Relaxed point defects in Ge5As2Te8 (P-3m1)

Each is one defect in a periodic cell, named by the atoms that it adds and removes. Nearby atoms may have rearranged, and its site needn't be the most stable one. Unless it was free, the lattice is the bulk crystal's, which may come from another functional.

Ga in place of one Ge atom (As14GaGe34Te56, charge +1), relaxed in r2SCAN+rVV10:
105
Lattice="-8.2978 -7.1861 0 -10.3723 3.5931 0 2.0745 3.5931 -27.0051" pbc="T T T"
Ge -12.548 -0.02 -27
Ge -8.397 -0.04 -26.994
Ge -4.254 -0.022 -26.998
Ge -10.475 3.558 -26.99
Ge -6.325 3.562 -26.995
Ge -2.171 3.567 -26.999
Te -8.159 -2.36 -25.286
Te -14.38 1.233 -25.288
Te -10.228 1.226 -25.284
Te -6.091 1.236 -25.283
Te -1.938 1.237 -25.29
Te -8.165 4.841 -25.295
Te -4.012 4.83 -25.289
Ge -14.634 -1.217 -23.524
Ge -10.484 -1.229 -23.506
Ge -6.33 -1.227 -23.513
Ge -12.545 2.362 -23.515
Ge -8.403 2.369 -23.514
Ge -4.258 2.359 -23.513
Ge -0.104 2.352 -23.508
Te -6.095 -3.562 -21.808
Te -12.32 0.029 -21.807
Te -8.166 0.028 -21.811
Te -4.015 0.023 -21.81
Te -10.234 3.624 -21.809
Te -6.094 3.619 -21.812
Te -1.942 3.624 -21.811
Ge -12.564 -2.442 -20.013
Ge -8.403 -2.435 -20.022
Ge -14.624 1.147 -20.013
Ge -10.489 1.153 -20.011
Ge -6.328 1.153 -20.018
Ge -2.189 1.154 -20.009
Ge -8.396 4.756 -20.015
Te -14.427 -1.19 -18.333
Te -10.282 -1.193 -18.343
Te -6.13 -1.197 -18.334
Te -12.363 2.4 -18.334
Te -8.203 2.405 -18.341
Te -4.061 2.394 -18.333
Te 0.094 2.396 -18.333
As -10.544 -3.669 -16.465
As -6.394 -3.68 -16.476
As -8.474 -0.081 -16.481
As -4.336 -0.08 -16.468
As -10.537 3.526 -16.462
As -6.406 3.496 -16.472
As -12.601 -0.076 -16.448
Te -8.242 -2.423 -14.953
Te -12.374 -2.432 -14.916
Te -4.081 -2.425 -14.922
Te -10.309 1.175 -14.944
Te -6.173 1.167 -14.937
Te -2.006 1.176 -14.926
Te -8.243 4.752 -14.94
Te -8.257 -4.711 -12.064
Te -14.426 -1.133 -12.146
Te -10.303 -1.136 -12.074
Te -6.206 -1.146 -12.075
Te -12.386 2.442 -12.086
Te -8.242 2.498 -12.082
Te -4.105 2.365 -12.039
As -12.46 -0.012 -10.71
As -6.377 3.67 -10.576
As -10.571 -3.73 -10.455
As -6.429 -3.567 -10.494
As -8.456 0.027 -10.504
As -4.364 -0.042 -10.472
As -10.506 3.569 -10.525
Te -16.498 -2.358 -8.699
Te -8.223 -2.35 -8.718
Te -10.294 1.247 -8.69
Te -1.98 1.226 -8.679
Te -12.371 -2.385 -8.65
Te -4.133 -2.318 -8.591
Te -6.134 1.182 -8.632
Ge -8.395 -4.794 -6.972
Ga -6.347 -1.256 -7.046
Ge -14.612 -1.228 -6.989
Ge -10.487 -1.227 -6.965
Ge -8.401 2.379 -6.987
Ge -4.233 2.394 -6.978
Ge -2.205 -1.235 -6.932
Te -6.072 -3.495 -5.262
Te -8.121 0.051 -5.266
Te -14.382 -3.525 -5.226
Te -10.233 -3.545 -5.225
Te -12.299 0.042 -5.217
Te -4.013 0.039 -5.205
Te -10.226 3.654 -5.233
Ge -16.688 -2.419 -3.476
Ge -12.546 -2.417 -3.463
Ge -8.375 -2.411 -3.479
Ge -4.243 -2.399 -3.47
Ge -10.46 1.174 -3.452
Ge -6.308 1.177 -3.478
Ge -2.163 1.165 -3.46
Te -8.15 -4.734 -1.767
Te -10.217 -1.161 -1.767
Te -14.386 -1.147 -1.757
Te -6.087 -1.146 -1.75
Te -8.152 2.443 -1.769
Te -12.303 -4.758 -1.749
Te -1.942 -1.167 -1.747
Ge -0.113 -0.024 0.001

Ga in place of one Ge atom (As14GaGe34Te56, atomic moments summing to 0.6 μB), relaxed in r2SCAN+rVV10:
105
Lattice="-8.2978 -7.1861 0 -10.3723 3.5931 0 2.0745 3.5931 -27.0051" pbc="T T T"
Te -14.663 1.171 -25.261
Te -10.518 1.168 -25.255
Te -6.365 1.174 -25.257
Te -2.217 1.169 -25.256
Te -8.438 4.772 -25.256
Te -4.29 4.765 -25.256
Te -8.44 -2.427 -25.248
Ge -14.419 -1.154 -23.533
Ge -10.274 -1.169 -23.529
Ge -6.126 -1.156 -23.54
Ge -12.348 2.431 -23.521
Ge -8.198 2.439 -23.531
Ge -4.046 2.43 -23.525
Ge 0.099 2.435 -23.529
Te -6.359 -3.622 -21.774
Te -12.585 -0.031 -21.771
Te -8.434 -0.035 -21.777
Te -4.289 -0.036 -21.776
Te -10.509 3.557 -21.769
Te -6.361 3.562 -21.776
Te -2.215 3.562 -21.768
Ge -12.347 -2.364 -20
Ge -8.188 -2.358 -20.009
Ge -14.412 1.226 -20.006
Ge -10.261 1.231 -20.012
Ge -6.121 1.234 -20.013
Ge -1.963 1.232 -20.012
Ge -8.187 4.833 -20.013
Te -14.614 -1.222 -18.31
Te -10.463 -1.223 -18.306
Te -6.308 -1.219 -18.311
Te -12.534 2.367 -18.303
Te -8.384 2.37 -18.302
Te -4.242 2.365 -18.309
Te -0.089 2.371 -18.306
As -10.198 -3.573 -16.46
As -6.063 -3.567 -16.458
As -12.269 0.023 -16.469
As -8.124 0.036 -16.481
As -3.979 0.005 -16.463
As -10.209 3.616 -16.452
As -6.045 3.604 -16.462
Te -12.498 -2.447 -14.905
Te -8.349 -2.443 -14.911
Te -4.209 -2.436 -14.91
Te -2.132 1.144 -14.905
Te -10.422 1.156 -14.914
Te -6.282 1.157 -14.912
Te -8.36 4.746 -14.898
Te -8.371 -4.761 -12.09
Te -14.578 -1.169 -12.071
Te -10.423 -1.177 -12.091
Te -6.277 -1.169 -12.076
Te -12.521 2.416 -12.078
Te -8.368 2.423 -12.077
Te -4.228 2.418 -12.072
As -10.193 -3.5 -10.554
As -10.214 3.671 -10.553
As -6.027 -3.502 -10.53
As -12.287 0.053 -10.546
As -8.116 0.065 -10.529
As -3.98 0.061 -10.529
As -6.064 3.645 -10.534
Te -16.697 -2.413 -8.669
Te -12.543 -2.405 -8.669
Te -8.364 -2.384 -8.651
Te -4.229 -2.412 -8.689
Te -10.471 1.188 -8.676
Te -6.327 1.181 -8.666
Te -2.166 1.192 -8.67
Ge -8.199 -4.756 -7.002
Ge -14.419 -1.164 -7.006
Ge -10.265 -1.153 -7.003
Ga -6.112 -1.169 -7.005
Ge -1.964 -1.153 -7.008
Ge -8.204 2.428 -6.998
Ge -4.046 2.42 -6.995
Te -14.662 -3.612 -5.208
Te -10.519 -3.62 -5.207
Te -6.365 -3.586 -5.222
Te -12.586 -0.027 -5.205
Te -8.424 -0.031 -5.212
Te -4.287 -0.022 -5.19
Te -10.506 3.572 -5.208
Ge -16.497 -2.35 -3.508
Ge -12.35 -2.359 -3.506
Ge -8.194 -2.36 -3.493
Ge -4.052 -2.355 -3.511
Ge -10.272 1.219 -3.509
Ge -6.12 1.229 -3.505
Ge -1.986 1.221 -3.497
Te -12.587 -4.821 -1.733
Te -8.438 -4.81 -1.737
Te -14.667 -1.228 -1.733
Te -10.514 -1.231 -1.729
Te -6.362 -1.22 -1.727
Te -2.216 -1.226 -1.733
Te -8.438 2.37 -1.74
Ge -18.56 -3.552 -0.032
Ge -14.416 -3.553 -0.021
Ge -10.264 -3.558 -0.016
Ge -6.121 -3.555 -0.011
Ge -12.344 0.033 -0.003
Ge -8.196 0.045 -0.015
Ge -4.042 0.035 -0.018
